Relaxed point defects in In2CdGeP4 (Pmn21)

Each is one defect in a periodic cell, named by the atoms that it adds and removes. Nearby atoms may have rearranged, and its site needn't be the most stable one. Unless it was free, the lattice is the bulk crystal's, which may come from another functional.

Sn in place of one In atom (Cd6Ge6In11P24Sn, charge -1), relaxed in r2SCAN:
48
Lattice="0 7.0097 -6.7039 8.2062 0 -6.7039 -8.2062 -7.0097 -6.7039" pbc="T T T"
P -0.103 -1.009 -17.54
Ge -0.105 1.161 -16.613
P 2.123 -2.029 -14.369
P -4.01 0.844 -14.355
P -0.108 1.265 -14.285
P -2.143 -2.379 -14.198
P 4.135 1.067 -14.179
P 6.094 4.773 -14.2
Ge -4.063 -1.304 -13.483
In -1.92 -4.783 -13.369
In 2.036 2.281 -13.39
Cd -0.068 -1.101 -13.348
In -2.187 2.312 -13.335
P -4.106 -1.251 -11.149
P 4.055 -1.33 -11.127
P 4.075 5.659 -11.108
P -1.965 -4.773 -10.822
P 1.773 -4.837 -10.849
P -0.023 -1.051 -10.795
P -1.996 2.247 -10.797
P 1.905 2.227 -10.834
P 6.284 2.202 -10.813
Cd -4.115 -5.986 -10.189
In -6.213 -2.263 -10.171
In 2.002 -2.42 -10.063
In -2.097 -2.34 -10.052
Cd 4.073 1.004 -10.066
Cd -4.231 1.098 -10.057
Ge -0.044 1.181 -10.073
In 6.135 4.633 -10.042
In 1.992 4.65 -10.044
P -7.946 -5.616 -7.685
P 0.021 1.237 -7.738
P -2.212 -2.267 -7.496
P 2.173 -2.304 -7.503
P 4.201 0.945 -7.481
P 2.171 4.691 -7.491
Ge -4.123 -1.153 -6.766
Ge 4.122 -1.277 -6.734
Cd -0.009 -1.109 -6.7
In -2.005 2.337 -6.679
In 2.132 2.254 -6.732
Cd 0.069 6.026 -6.698
Sn -5.732 -4.45 -6.618
P 1.944 2.279 -4.183
P -0.007 -0.997 -4.113
In -2.066 -2.312 -3.352
Ge 0.048 1.225 -3.32

Sn in place of one In atom (Cd6Ge6In11P24Sn, atomic moments summing to 0.5 μB), relaxed in r2SCAN:
48
Lattice="0 7.0097 -6.7039 8.2062 0 -6.7039 -8.2062 -7.0097 -6.7039" pbc="T T T"
P -0.044 -0.99 -17.556
Ge -0.052 1.201 -16.723
P 0.086 -5.702 -14.435
P -0.034 1.251 -14.383
P 2.151 -2.165 -14.286
P -4.043 0.94 -14.281
P -2.168 -2.302 -14.217
P 4.12 1.006 -14.203
P 6.057 4.748 -14.211
Ge -4.094 -1.256 -13.454
In -2.028 -4.715 -13.395
Cd -0.043 -1.093 -13.381
In -2.083 2.313 -13.375
In 2.067 2.295 -13.405
P -4.106 -1.259 -11.122
P 4.092 -1.295 -11.109
P 4.093 5.712 -11.104
P 1.872 -4.765 -10.858
P 1.921 2.261 -10.854
P -1.943 -4.741 -10.845
P -0.01 -1.014 -10.829
P 6.278 2.247 -10.844
P -1.95 2.265 -10.831
Cd -4.111 -5.944 -10.144
In -6.198 -2.282 -10.125
In -2.062 -2.314 -10.055
In 2.023 -2.331 -10.059
Cd -4.145 1.087 -10.071
Cd 4.084 1.057 -10.078
Ge -0.015 1.206 -10.083
In 2.012 4.686 -10.061
In 6.156 4.68 -10.066
P 0.009 1.257 -7.751
P -2.178 -2.273 -7.502
P 2.182 -2.289 -7.505
P 4.149 0.971 -7.502
P 2.172 4.718 -7.506
Sn -6.01 -4.617 -6.713
Ge -4.093 -1.204 -6.737
Ge 4.117 -1.242 -6.732
Cd 0.01 -1.091 -6.72
In -2.043 2.311 -6.705
In 2.097 2.283 -6.727
Cd 0.023 5.939 -6.715
P 1.936 2.284 -4.172
P 0 -0.984 -4.139
In -2.039 -2.307 -3.355
Ge 0.016 1.23 -3.377

Sn in place of one In atom (Cd12Ge12In23P48Sn, charge +1), relaxed in r2SCAN:
96
Lattice="8.2062 7.0097 -6.7039 -8.2062 7.0097 -6.7039 0 14.0194 6.7039" pbc="T T T"
P -0.004 13.046 -10.848
In -2.038 11.715 -10.061
Ge -0.021 15.239 -10.089
In 2.025 11.711 -10.046
P 0.007 15.299 -7.758
P -0.002 8.277 -7.736
P -0.003 22.294 -7.742
P -4.105 8.004 -7.495
P 4.111 7.982 -7.498
P 2.173 11.737 -7.495
P -2.162 11.751 -7.501
P -4.112 14.975 -7.494
P 4.103 14.994 -7.497
P -2.176 18.747 -7.491
P 2.175 18.745 -7.503
Sn -6.135 9.318 -6.714
In -2.039 9.348 -6.682
In 2.076 9.316 -6.703
In 6.108 9.34 -6.68
Ge -4.081 12.788 -6.701
Ge 4.099 12.796 -6.721
Cd 0.014 12.951 -6.717
In -2.072 16.319 -6.709
In 2.076 16.326 -6.697
Cd 0 19.944 -6.716
Cd -0.001 26.923 -6.708
P -4.116 5.738 -4.383
P 4.103 5.748 -4.385
P -4.093 12.751 -4.375
P 4.1 12.754 -4.388
P -4.107 19.761 -4.381
P 4.098 19.76 -4.389
P -6.271 9.297 -4.166
P -0.004 6.047 -4.137
P -1.924 9.3 -4.134
P 1.932 9.303 -4.146
P 6.266 9.302 -4.135
P -0.001 13.058 -4.145
P -6.276 16.305 -4.146
P -1.93 16.305 -4.149
P 1.927 16.306 -4.144
P 6.272 16.306 -4.145
P -0.004 20.063 -4.142
P -1.929 23.312 -4.14
P 1.929 23.312 -4.144
In -2.033 4.712 -3.357
In 2.025 4.706 -3.39
Cd -4.08 8.084 -3.359
Cd 4.089 8.097 -3.362
Ge 0.01 8.247 -3.367
Cd -4.104 15.118 -3.36
Cd 4.098 15.108 -3.361
Ge -0.003 15.254 -3.369
In -6.175 18.727 -3.356
In -2.032 18.728 -3.356
In 2.026 18.733 -3.354
In 6.169 18.731 -3.357
Cd -4.106 22.121 -3.395
Cd 4.098 22.111 -3.37
Ge 0.001 22.259 -3.368
In -2.018 11.725 -3.335
In 2.028 11.728 -3.349
In 6.168 11.731 -3.338
In -6.176 11.756 -3.35
P 0.007 1.271 -1.014
P 0.01 8.275 -1.034
P -0.005 15.302 -1.034
P -2.178 4.734 -0.801
P 2.167 4.719 -0.794
P -2.166 11.739 -0.782
P 2.169 11.743 -0.79
P -4.1 14.994 -0.788
P 4.112 14.99 -0.788
P -6.041 18.737 -0.795
P -2.186 18.772 -0.792
P 2.173 18.757 -0.794
P 6.032 18.751 -0.797
Cd -0.03 5.937 0.003
In -2.066 9.312 0.001
In 2.074 9.323 0.002
Ge -4.1 12.793 -0.018
Ge 4.101 12.793 -0.013
Cd 0.001 12.95 -0.006
In -6.14 16.31 0.001
In -2.074 16.335 0.004
In 2.079 16.327 -0.025
In 6.14 16.325 0.002
Ge -4.128 19.793 -0.005
Ge 4.104 19.805 -0.017
Cd 0.003 19.946 -0.009
P 1.937 16.307 2.542
P -0.007 6.047 2.566
P 0.001 13.059 2.574
P -1.924 16.305 2.57
Ge -0.002 8.25 3.333
Ge 0.018 15.261 3.319
